Relaxed structures: Os3Hf on amorphous ZrO2

The learned potential PET-MAD made the oxide and the electrode by melting and quenching. DFT then relaxed the atoms toward forces of 0.1 eV/Å.

A periodic stack of oxide and electrode (Hf19O84Os56Zr42), relaxed in r2SCAN:
201
Lattice="10.5 0 0 0 10.5 0 0 0 25.7411" pbc="T T T"
Zr 2.067 2.585 0.089
Zr 2.092 7.756 0.2
Zr 9.7 0.054 0.389
Zr 9.77 5.513 0.521
Zr 7.433 3.154 0.557
O 5.956 9.985 0.624
O 3.334 1.095 0.943
O 3.358 3.933 0.897
O 0.765 9.332 0.875
O 0.673 1.421 1.168
O 0.858 4.004 1.176
O 3.585 6.457 1.198
O 8.574 1.526 1.334
O 0.941 6.507 1.257
O 3.274 8.957 1.312
O 6.231 7.415 1.44
O 5.897 1.973 1.474
O 5.988 4.518 1.604
O 8.594 9.512 1.936
O 8.655 4.213 1.968
O 8.968 6.732 2.071
Zr 2.07 10.476 2.135
Zr 6.932 0.219 2.198
Zr 2.311 5.149 2.33
Zr 10.274 2.824 2.573
Zr 4.535 8.016 2.687
Zr 7.184 5.871 2.768
Zr 5.42 3.074 3.213
Zr 9.373 8.227 3.408
O 5.643 9.655 3.378
O 1.644 1.731 3.459
O 5.369 6.396 3.542
O 0.539 9.622 3.614
O 3.616 4.207 3.724
O 0.65 4.441 3.654
O 2.866 6.86 3.721
O 6.854 1.593 3.753
O 3.078 9.538 3.828
O 9.512 1.667 4.025
O 6.734 4.248 4.221
O 7.859 7.111 4.319
O 4.394 1.796 4.464
O 0.154 7.022 4.685
O 8.363 9.505 4.75
Zr 0.669 0.796 5.03
Zr 1.789 8.228 5.01
Zr 4.26 5.991 5.233
Zr 4.432 10.315 5.21
Zr 7.946 0.923 5.265
O 4.929 8.227 5.387
Zr 2.952 2.963 5.506
Zr 0.269 5.136 5.62
O 2.637 0.876 5.947
O 0.792 2.907 5.92
Zr 7.029 8.203 5.891
O 2.357 5.038 5.968
O 4.748 3.991 6.121
O 8.973 4.41 6.244
O 6.215 6.213 6.171
O 0.854 9.617 6.233
O 6.304 10.409 6.234
O 9.662 0.973 6.456
Zr 6.853 4.27 6.451
O 7.534 2.256 6.785
Os 3.597 7.992 7.041
Hf 9.736 2.816 7.483
Hf 2.268 10.139 7.701
Hf 2.677 5.547 8.021
Os 9.388 10.178 8.019
Hf 6.809 0.737 8.232
Os 4.673 3.626 8.179
Os 5.928 6.786 8.178
Os 0.089 7.079 8.288
Os 8.33 7.909 8.402
Os 2.35 2.344 8.48
Os 0.435 4.814 9.137
Os 4.843 8.84 9.206
Os 4.465 1.197 9.304
Hf 8.203 5.388 9.482
Os 0.31 1.449 9.567
Os 2.583 7.85 9.623
Os 0.619 9.338 9.695
Os 6.559 3.057 9.809
Os 8.224 9.732 10.217
Os 9.038 2.998 10.358
Hf 5.039 5.42 10.365
Hf 2.561 3.434 10.717
Os 6.837 7.625 10.792
Hf 2.512 0.235 11.039
Os 5.832 10.261 11.009
Hf 10.176 7.411 11.052
Os 2.422 6.012 11.463
Os 10.444 4.646 11.632
Os 4.997 2.133 11.727
Os 4.297 8.128 11.669
Os 9.966 10.379 11.804
Os 7.702 1.36 11.884
Os 6.86 3.992 12.233
Os 8.286 6.033 12.233
Os 0.531 2.136 12.303
Os 1.825 8.497 12.709
Os 4.327 4.375 12.944
Os 5.756 6.49 12.982
Os 4.197 10.359 13.042
Os 2.903 2.132 13.236
Os 1.671 4.322 13.483
Hf 6.641 9.238 13.525
Os 0.193 6.429 13.624
Os 3.113 6.559 13.915
Os 9.229 1.051 13.992
Hf 9.66 8.796 14.04
Os 1.309 0.106 14.08
Hf 9.076 3.777 14.149
Hf 6.083 1.932 14.23
Os 7.968 6.655 14.568
Os 6.376 4.631 14.914
Os 3.595 8.995 15.062
Os 0.979 2.343 15.271
Os 5.495 7.363 15.425
Os 3.609 1.105 15.476
Os 1.398 7.951 15.51
Hf 3.751 3.849 15.555
Os 1.427 5.293 15.787
Os 7.808 0.966 16.115
Os 5.705 9.985 16.059
Os 10.144 10.441 16.156
Os 9.732 6.427 16.33
Os 7.834 8.699 16.28
Os 7.541 3.301 16.645
Os 9.921 4.003 16.896
Hf 3.459 6.707 16.962
Hf 2.128 10.339 17.203
Os 1.93 2.965 17.391
Hf 7.213 6.403 17.464
Os 5.382 4.322 17.593
Os 10.266 8.475 17.584
Hf 5.306 1.715 17.652
Os 9.809 1.585 17.993
Hf 8.089 9.956 18.587
O 3.326 7.109 18.979
O 3.071 10.435 19.004
O 6.495 1.01 19.392
O 1.857 3.577 19.507
O 6.89 6.828 19.461
Zr 10.389 4.354 19.575
O 4.726 4.652 19.557
Zr 1.73 1.422 19.943
O 10.228 2.198 19.938
Zr 2.874 5.299 19.938
O 8.399 4.134 20.035
O 0.88 6.079 19.997
O 5.234 9.324 20.096
Zr 8.137 2.118 20.269
Zr 6.557 4.904 20.3
Zr 3.228 8.741 20.284
Zr 10.421 8.203 20.546
O 8.422 9.027 20.455
O 1.281 9.869 20.689
O 3.564 1.999 20.822
Zr 5.152 0.669 21.131
O 6.336 2.95 21.22
Zr 6.568 8.081 21.158
O 4.577 7.452 21.571
O 1.987 7.595 21.768
O 0.144 4.194 21.885
O 2.809 4.77 21.887
O 9.754 6.747 21.909
O 6.736 5.988 21.951
O 3.479 9.91 22.041
O 6.699 10.258 22.018
O 1.319 1.709 22.084
O 8.749 1.556 22.17
O 10.201 9.273 22.5
Zr 3.047 2.789 22.721
Zr 1.142 5.85 22.671
Zr 1.429 10.302 22.878
O 4.908 1.629 23.012
O 8.227 4.061 22.966
Zr 8.493 10.13 23.006
O 7.503 8.105 23.092
Zr 9.972 2.933 23.334
Zr 6.318 3.224 23.325
Zr 8.4 6.147 23.3
Zr 3.793 7.981 23.321
O 4.383 3.9 24.004
O 1.461 3.487 24.079
O 10.269 0.79 24.219
O 5.032 9.429 24.211
O 2.819 1.306 24.271
O 10.35 5.85 24.283
O 2.603 6.499 24.284
O 2.185 9.028 24.281
O 5.206 6.932 24.573
O 6.732 1.828 24.725
O 6.615 4.506 24.932
O 8.235 9.706 24.967
Zr 4.826 0.715 25.076
O 9.262 3.544 25.267
O 8.17 6.686 25.284
Zr 6.659 8.244 25.325
Zr 4.756 5.201 25.604

A periodic stack of oxide and electrode (Hf19O84Os56Zr42), relaxed in r2SCAN:
201
Lattice="10.5 0 0 0 10.5 0 0 0 26.2631" pbc="T T T"
Zr 6.858 8.482 0.175
Zr 4.216 0.057 0.323
Zr 8.075 1.9 0.374
O 0.357 5.392 0.436
Zr 3.709 3.475 0.516
O 7.535 10.435 0.786
O 6.019 6.633 0.903
O 7.171 3.758 1.103
Zr 9.926 6.927 1.123
O 1.853 2.78 1.241
O 2.321 10.334 1.231
O 9.747 2.795 1.315
O 5.113 8.989 1.369
O 2.588 7.545 1.545
O 4.739 1.618 1.644
O 10.429 0.2 1.864
O 4.012 4.932 1.927
O 8.183 8.2 1.889
Zr 4.415 7.206 2.184
O 8.832 5.64 2.366
O 7.795 1.667 2.594
Zr 8.529 10.033 2.58
Zr 1.731 8.991 2.679
Zr 0.906 1.937 2.762
Zr 8.204 3.721 2.93
O 0.066 7.736 2.993
Zr 5.813 1.345 3.447
O 3.554 8.672 3.62
O 6.737 10.01 3.641
O 10.067 3.078 3.811
O 2.523 2.958 3.876
O 6.042 3.354 3.859
Zr 3.916 4.537 3.917
O 1.57 0.194 4.047
O 5.202 6.31 4.02
Zr 9.041 6.673 4.148
O 2.598 5.899 4.398
O 9.316 9.943 4.54
O 4.149 0.957 4.717
O 8.342 4.797 4.681
O 7.686 7.699 5.208
O 6.776 1.301 5.437
Zr 3.598 9.652 5.382
O 10.415 6.027 5.453
Zr 10.076 3.882 5.743
O 1.661 8.582 5.698
Zr 7.451 9.91 5.67
Zr 2.682 2.248 5.827
O 0.613 1.877 5.88
O 4.289 3.764 5.891
Zr 5.875 6.87 5.861
O 5.463 8.937 5.865
Zr 0.374 10.358 5.893
Zr 1.782 6.571 6.096
Zr 6.389 3.16 6.277
O 1.72 4.176 6.278
O 8.48 3.005 6.639
O 2.517 0.321 6.801
O 6.694 5.256 6.754
O 3.893 6.545 6.775
O 9.09 10.298 7.014
Hf 3.728 4.632 7.815
Os 4.314 0.628 8.023
Os 5.928 9.285 8.034
Os 1.065 3.724 8.185
Hf 8.542 2.436 8.576
Os 1.692 0.059 8.689
Os 5.673 2.691 8.818
Hf 6.848 5.406 8.816
Os 4.886 7.122 8.79
Os 0.901 6.017 8.936
Hf 9.288 9.773 8.961
Os 3.07 2.373 9.38
Os 0.39 1.83 9.819
Os 6.575 0.441 9.852
Os 9.408 7.148 9.884
Os 1.117 8.549 9.87
Os 9.602 4.484 10.018
Os 6.985 8.225 10.078
Os 2.836 6.638 10.202
Hf 3.987 9.538 10.229
Os 4.602 4.495 10.351
Os 1.633 4.11 10.808
Os 7.253 3.407 10.852
Os 8.726 0.834 11.106
Os 4.914 1.852 11.357
Os 5.274 6.818 11.383
Os 7.856 5.765 11.539
Os 2.307 1.511 11.587
Os 0.546 10.282 11.793
Os 8.753 8.569 12.096
Hf 0.129 6.346 12.243
Os 2.193 8.208 12.216
Hf 10.165 2.994 12.415
Os 2.965 5.583 12.492
Hf 6.403 9.996 12.493
Hf 5.534 4.376 12.897
Os 3.707 10.314 12.928
Os 7.218 2.103 12.966
Os 2.633 3.264 13.302
Os 6.868 7.286 13.333
Os 9.173 0.309 13.543
Os 4.313 7.618 13.619
Os 0.252 8.784 13.923
Os 4.78 1.651 14.197
Hf 8.451 5.06 14.315
Hf 1.348 1.079 14.387
Os 1.956 6.677 14.577
Os 0.736 4.196 14.771
Os 8.404 8.47 14.918
Os 2.503 9.123 14.929
Os 9.184 2.435 15.073
Os 3.815 4.947 15.058
Os 7.173 0.871 15.23
Os 6.509 3.431 15.329
Os 6.02 6.121 15.338
Hf 5.258 9.425 15.342
Os 10.107 6.738 15.587
Os 3.107 2.752 16.033
Os 3.907 7.328 16.402
Hf 9.933 10.284 16.42
Os 2.748 0.178 16.775
Os 5.173 1.379 16.82
Os 0.681 2.279 16.843
Os 7.282 9.698 17.062
Os 9.941 4.459 17.214
Os 7.639 5.261 17.182
Hf 1.959 5.391 17.182
Os 6.396 7.448 17.377
Hf 7.891 2.363 17.499
Os 1.661 8.212 17.489
Hf 5.098 4.145 17.6
Hf 9.547 7.422 18.194
Hf 4.535 9.401 18.37
Os 0.866 10.221 18.68
Hf 2.464 1.896 18.856
O 2.535 5.124 19.151
O 7.955 1.96 19.631
O 5.21 3.912 19.603
O 8.143 8.247 19.646
Zr 7.616 10.234 19.55
Zr 0.374 4.828 19.874
O 5.651 10.414 19.915
O 10.068 6.654 20.116
O 9.725 10.391 20.056
Zr 2.684 7.17 20.201
O 3.722 8.887 20.162
Zr 10.043 1.962 20.254
O 1.377 2.981 20.269
O 3.716 1.951 20.469
Zr 6.922 3.597 20.668
Zr 3.493 4.087 20.96
O 4.267 6.096 21.034
O 9.467 3.843 21.067
Zr 4.217 0.143 21.327
Zr 8.42 7.155 21.294
O 7.392 5.345 21.391
O 1.801 5.401 21.519
Zr 0.491 9.814 21.625
O 1.752 8.164 21.765
O 6.54 7.683 21.986
O 5.298 3.971 22.135
O 10.024 1.189 22.227
O 2.293 0.25 22.299
O 9.4 8.678 22.264
O 7.177 10.435 22.287
O 7.574 2.68 22.564
Zr 5.538 6.12 22.776
O 4.32 9.089 22.786
O 4.744 1.302 22.943
O 2.937 3.428 22.911
O 9.151 6.31 23.125
Zr 8.845 4.323 23.22
Zr 8.467 0.8 23.534
Zr 6.22 9.1 23.493
O 3.626 6.551 23.615
Zr 2.56 8.453 23.647
Zr 1.983 5.241 23.667
Zr 2.737 1.597 23.774
O 0.275 4.12 23.845
Zr 5.692 2.865 23.921
O 6.884 4.842 23.914
O 0.553 9.565 23.927
O 1.126 7.012 24.225
Zr 9.711 7.939 24.276
O 6.152 7.289 24.537
O 8.094 9.294 24.551
O 7.029 1.694 24.851
O 2.782 10.013 25.043
O 1.312 1.773 25.114
O 4.111 1.885 25.346
O 8.751 3.803 25.286
O 5.565 9.785 25.299
O 9.488 0.996 25.403
O 2.428 4.287 25.449
O 5.214 4.172 25.523
O 8.467 6.859 25.849
Zr 0.766 10.439 25.945
Zr 0.359 3.578 25.962
Zr 6.981 5.245 25.968
O 10.495 8.559 26.257

A periodic stack of oxide and electrode (Hf19O84Os56Zr42), relaxed in r2SCAN:
201
Lattice="10.5 0 0 0 10.5 0 0 0 26.05" pbc="T T T"
O 3.881 3.025 0.035
Zr 8.274 9.269 0.032
O 8.684 4.461 0.099
Zr 6.666 6.005 0.11
Zr 3.767 8.371 0.053
Zr 1.725 5.507 0.202
O 0.514 0.732 0.343
Zr 7.713 2.533 0.339
Zr 1.989 2.218 0.654
O 4.893 6.706 0.742
O 5.905 1.59 0.837
O 8.365 0.63 1.003
O 6.321 4.161 1.081
O 2.453 7.171 1.297
O 6.77 8.947 1.392
O 0.194 6.046 1.504
O 8.095 6.562 1.529
O 2.295 4.092 1.661
O 3.57 1.185 1.87
Zr 4.714 3.267 1.921
O 9.462 8.945 1.859
Zr 5.54 10.424 2.078
O 8.734 2.834 2.213
O 4.127 8.974 2.222
Zr 9.983 0.544 2.256
Zr 9.118 4.892 2.312
O 1.072 1.866 2.547
Zr 0.676 7.69 2.628
Zr 4.142 6.93 2.812
O 1.145 9.702 2.946
Zr 7.766 8.024 3.019
O 4.246 4.918 3.061
O 6.173 6.786 3.158
O 5.986 2.249 3.327
Zr 2.408 0.682 3.595
O 0.093 4.38 3.665
O 6.811 9.831 3.693
Zr 2.046 4.382 3.758
O 2.112 6.61 3.764
O 7.739 4.623 3.924
O 9.643 7.202 3.889
O 3.264 2.675 3.969
O 9.319 1.013 4.093
Zr 8.001 2.538 4.245
O 4.138 0.243 4.667
O 4.495 7.005 4.927
Zr 6.238 5.814 5.017
Zr 4.913 2.136 5.134
O 7.452 7.724 5.141
O 1.571 0.885 5.498
O 6.761 1.363 5.596
O 5.346 4.061 5.713
O 2.676 4.754 5.69
Zr 7.036 9.834 5.749
Zr 2.777 6.823 5.955
O 2.056 8.794 6.028
O 8.961 2.762 6.087
Zr 9.14 6.865 6.087
O 8.994 10.042 6.29
O 0.663 6.671 6.409
Zr 10.326 1.132 6.492
O 7.763 5.367 6.463
Zr 3.285 10.253 6.646
O 5.32 9.455 6.781
O 3.902 1.967 7.012
Hf 3.919 4.272 7.273
Hf 8.802 3.873 7.772
Hf 0.982 8.363 7.812
Os 8.75 8.879 8.059
Os 0.89 5.516 8.207
Os 6.73 5.93 8.262
Hf 5.842 8.462 8.546
Os 0.695 2.976 8.556
Os 3.33 6.723 8.588
Hf 3.375 1.745 9.033
Os 9.178 6.608 9.042
Os 0.954 0.269 9.068
Os 3.204 9.404 9.257
Os 7.704 0.001 9.633
Os 5.351 4.394 9.578
Os 2.637 4.333 9.825
Os 6.432 2.247 9.932
Os 9.218 2.026 10.034
Os 5.192 0.062 10.461
Os 8.078 4.4 10.52
Os 0.085 4.756 10.547
Os 6.619 6.531 10.829
Hf 1.627 6.951 10.756
Hf 9.774 9.315 10.768
Os 1.193 2.256 10.972
Os 4.351 7.997 11.05
Os 4.225 5.528 11.55
Os 9.132 6.794 11.578
Os 7.114 8.907 11.57
Hf 2.235 10.28 11.618
Hf 4.203 2.46 11.844
Hf 7.384 1.839 12.34
Os 2.065 4.329 12.441
Os 9.74 3.307 12.531
Os 10.115 0.788 12.619
Os 7.273 4.929 12.828
Os 0.272 5.745 13.192
Hf 5.17 9.809 13.165
Os 5.716 7.079 13.289
Os 0.241 8.495 13.347
Os 1.695 2.047 13.597
Hf 2.876 7.284 13.579
Os 8.307 9.822 13.695
Os 4.526 4.628 13.854
Os 8.316 7.184 13.933
Os 2.678 10.137 14.163
Os 4.275 1.843 14.418
Os 8.927 2.072 14.723
Os 6.521 3.172 14.707
Os 9.039 4.665 14.806
Os 0.25 0.159 15.068
Os 6.704 0.667 15.075
Os 6.5 5.742 15.293
Hf 2.307 4.098 15.392
Os 0.695 6.316 15.529
Os 6.757 8.365 15.622
Os 9.519 8.546 15.904
Os 1.659 8.613 15.873
Os 4.067 6.739 15.974
Os 2.473 1.332 16.239
Hf 4.498 9.74 16.211
Os 0.037 2.319 16.573
Os 8.603 6.353 16.75
Os 5.068 2.006 16.862
Hf 8.306 0.118 17.039
Os 4.912 4.483 16.988
Hf 7.691 3.598 17.141
Os 0.04 4.624 17.311
Os 2.478 5.531 17.622
Os 6.302 6.803 17.553
Os 2.851 8.289 17.856
Hf 0.895 -0.001 18.006
Hf 0.316 7.331 18.211
Hf 3.024 2.881 18.465
Os 3.562 0.082 18.563
O 7.688 0.167 19.036
O 7.45 3.116 19.131
Zr 6.098 1.549 19.255
O 5.386 6.857 19.387
O 2.883 4.803 19.602
Zr 5.001 4.898 19.78
O 4.561 2.809 20.124
O 7.641 8.2 20.058
O 0.276 10.316 20.076
O 0.767 7.214 20.172
O 4.904 0.084 20.259
O 0.112 3.197 20.294
Zr 5.582 8.593 20.337
Zr 0.946 5.08 20.366
O 9.358 5.401 20.634
Zr 8.561 3.514 20.748
Zr 8.73 9.852 20.726
Zr 1.925 8.905 20.792
O 6.802 4.922 21.077
O 3.753 8.067 21.216
O 8.954 1.485 21.26
Zr 8.006 6.692 21.494
Zr 0.659 1.556 21.581
O 2.406 2.679 21.646
O 2.314 0.17 21.81
Zr 4.073 1.434 21.757
O 6.346 2.138 21.794
O 9.385 8.248 21.922
O 4.427 5.191 22.022
O 6.211 7.678 22.145
O 7.289 10.089 22.102
O 1.757 5.388 22.223
O 1.643 7.982 22.706
O 8.201 3.562 22.797
Zr 3.42 6.747 22.843
Zr 5.977 3.989 22.915
O 0.382 3.156 23.026
O 10.323 0.401 23.064
Zr 7.898 1.396 23.185
O 8.922 6.048 23.227
O 4.86 0.228 23.292
O 4.202 2.853 23.374
Zr 2.3 3.798 23.457
Zr 10.383 7.462 23.577
Zr 6.106 9.065 23.695
O 4.428 7.91 24.186
Zr 9.582 4.216 24.299
O 6.39 5.227 24.356
O 6.479 2.447 24.482
O 2.963 5.544 24.555
O 7.41 10.43 24.626
Zr 1.019 10.408 24.661
O 2.549 1.256 24.825
O 9.003 2.245 24.832
O 0.314 5.926 24.826
O 9.921 8.874 24.904
Zr 4.745 1.44 25.063
O 7.147 7.857 25.053
O 2.05 8.848 25.269
O 1.165 3.626 25.39
O 4.876 10.022 25.901

A periodic stack of oxide and electrode (Hf19O84Os56Zr42), relaxed in r2SCAN:
201
Lattice="10.5 0 0 0 10.5 0 0 0 26.3875" pbc="T T T"
O 4.836 2.733 0.103
Zr 10.37 4.003 0.229
Zr 3.849 7.746 0.309
O 5.229 9.259 0.44
O 2.979 0.49 0.477
O 8.839 2.555 0.546
O 1.686 2.883 0.482
Zr 9.069 9.379 0.554
O 0.95 5.546 0.824
Zr 6.812 6.149 0.959
O 0.36 0.194 1.108
Zr 6.739 2.741 1.096
O 2.255 8.417 1.314
O 7.516 8.119 1.48
O 5.784 0.998 1.571
O 3.393 4.37 1.667
O 5.006 6.811 1.679
O 10.043 8.045 1.77
O 8.234 0.056 1.873
O 6.045 4.529 2.192
O 0.004 3.386 2.313
O 8.307 5.696 2.294
Zr 1.057 6.8 2.279
Zr 2.332 10.315 2.325
Zr 6.144 9.69 2.411
Zr 9.555 1.566 2.528
Zr 2.058 3.089 2.608
O 7.756 2.656 3.004
O 3.377 1.581 3.134
O 4.197 9.543 3.139
Zr 4.278 5.446 3.226
O 0.982 1.217 3.258
O 2.747 6.895 3.402
Zr 8.669 7.526 3.368
Zr 7.38 4.501 3.849
O 0.193 5.863 3.828
O 2.652 4.337 4.03
O 7.087 8.661 3.959
O 6.085 0.678 4.064
O 9.256 1.152 4.541
O 10.016 8.394 4.534
O 5.455 4.431 4.592
O 4.952 7.01 4.606
O 2.223 9.94 4.56
Zr 4.168 0.722 4.84
O 7.824 6.255 4.81
Zr 3.296 8.142 5.009
Zr 0.776 1.01 5.344
Zr 7.374 1.485 5.334
Zr 1.17 4.926 5.405
O 0.602 3.067 5.459
O 7.845 3.649 5.728
Zr 6.426 7.901 5.793
O 4.737 9.416 5.848
O 5.302 2.209 6.02
O 1.762 7.141 6.056
O 2.659 1.419 6.212
O 7.366 10.187 6.222
O 3.041 4.93 6.538
Zr 10.393 8.042 6.456
Zr 4.928 4.293 6.62
O 0.037 10.1 6.571
O 10.194 5.742 6.71
O 6.196 5.954 6.781
O 8.361 7.571 6.795
Zr 8.197 5.382 6.974
Os 4.505 8.506 7.797
Hf 2.691 6.465 7.932
Os 5.402 1.986 8.077
Hf 6.795 10.282 8.099
Hf 2.531 1.47 8.26
Os 8.569 8.493 8.643
Os 0.32 10.284 8.556
Os 5.654 6.516 8.75
Os 0.079 5.639 8.871
Os 2.216 8.959 9.086
Hf 8.911 2.997 9.379
Os 6.115 3.89 9.457
Os 4.412 10.471 9.461
Os 1.566 3.908 9.659
Os 8.104 5.7 9.772
Os 3.907 4.948 9.99
Os 8.911 0.191 10.121
Os 6.686 1.419 10.41
Os 0.438 1.815 10.508
Os 4.038 2.402 10.467
Os 4.217 7.97 10.557
Hf 10.034 7.974 10.592
Os 1.893 6.719 10.707
Hf 6.991 8.597 10.779
Os 5.958 6.131 11.224
Hf 2.172 10.274 11.382
Os 7.444 3.994 11.704
Hf 10.379 4.887 11.668
Os 2.49 3.969 12.011
Os 4.844 10.379 11.955
Os 8.771 1.999 12.22
Os 8.182 6.458 12.417
Os 10.174 10.267 12.44
Os 5.631 2.272 12.562
Os 1.137 7.89 12.758
Hf 3.823 6.05 12.931
Os 7.101 0.132 13.045
Os 3.24 1.743 13.046
Os 0.65 2.251 13.134
Os 6.02 8.092 13.206
Os 8.766 8.584 13.527
Os 3.468 8.789 13.472
Os 6.378 5.093 13.779
Os 1.534 4.658 14.224
Os 1.544 0.102 14.274
Os 10.164 6.482 14.277
Hf 9.26 3.927 14.367
Os 4.382 3.587 14.529
Os 9.082 0.863 14.576
Os 6.963 2.6 14.581
Hf 4.833 0.475 14.851
Os 2.115 7.065 14.978
Os 7.779 6.657 15.131
Os 2.2 2.467 15.314
Os 7.245 9.337 15.426
Hf 5.038 7.417 15.699
Hf 10.422 9.005 15.779
Os 3.04 9.262 16.103
Os 3.201 5.069 16.264
Os 10.368 1.77 16.418
Os 6.319 4.583 16.378
Os 6.75 1.357 16.727
Os 9.871 6.03 16.771
Os 8.649 3.888 16.9
Os 2.345 0.804 17.19
Hf 4.421 2.576 17.446
Hf 1.054 4.037 17.433
Hf 2.154 7.36 17.706
Os 8.087 9.71 17.651
Hf 5.213 9.835 17.685
Os 4.823 5.745 17.96
Hf 7.429 6.986 18.247
Os 9.99 8.048 18.193
Os 0.043 0.121 18.307
Hf 8.569 1.831 18.66
O 3.957 2.596 19.548
O 1.33 4.365 19.479
O 2.457 7.453 19.689
O 4.768 9.909 19.684
O 8.167 5.8 19.843
Zr 2.986 0.76 19.896
O 1.103 10.329 19.93
Zr 3.34 4.437 20.009
O 6.433 7.779 20.182
Zr 9.961 4.908 20.286
O 4.687 5.967 20.264
O 9.06 2.965 20.428
O 8.138 0.733 20.499
Zr 4.215 7.985 20.583
Zr 0.794 8.264 20.596
Zr 6.678 9.832 20.881
Zr 10.271 0.981 21.087
O 6.336 3.982 21.239
Zr 6.677 5.924 21.23
O 2.84 9.668 21.304
O 10.493 6.564 21.404
O 1.603 1.909 21.453
O 5.931 1.018 21.715
Zr 7.343 2.361 21.768
O 10.301 9.586 21.868
O 3.066 4.467 22.045
O 5.163 8.908 22.186
O 10.462 4.146 22.251
O 2.924 7.451 22.336
O 7.617 8.981 22.597
O 8.075 5.768 22.822
O 9.007 1.153 22.914
Zr 1.693 3.311 23.005
O 5.606 6.474 23.001
Zr 3.313 9.414 23.233
Zr 10.089 5.831 23.526
Zr 9.335 9.411 23.643
O 7.475 3.17 23.66
Zr 3.513 6.04 23.695
O 1.617 5.117 24.121
O 10.258 7.744 24.089
Zr 6.186 8.451 24.084
O 1.803 10.233 24.249
O 4.705 4.441 24.331
Zr 6.666 5.002 24.279
O 4.979 10.242 24.288
O 2.695 2.387 24.558
O 4.01 7.966 24.596
Zr 8.614 1.951 24.81
O 0.104 2.654 24.879
O 9.317 5.054 25.211
O 7.867 9.041 25.179
O 9.762 0.16 25.281
O 6.439 6.803 25.416
Zr 1.287 1.024 25.676
O 6.915 1.389 25.704
O 3.38 5.966 25.855
Zr 3.368 3.903 25.998
Zr 4.946 0.7 26.068
O 6.951 4.406 26.214
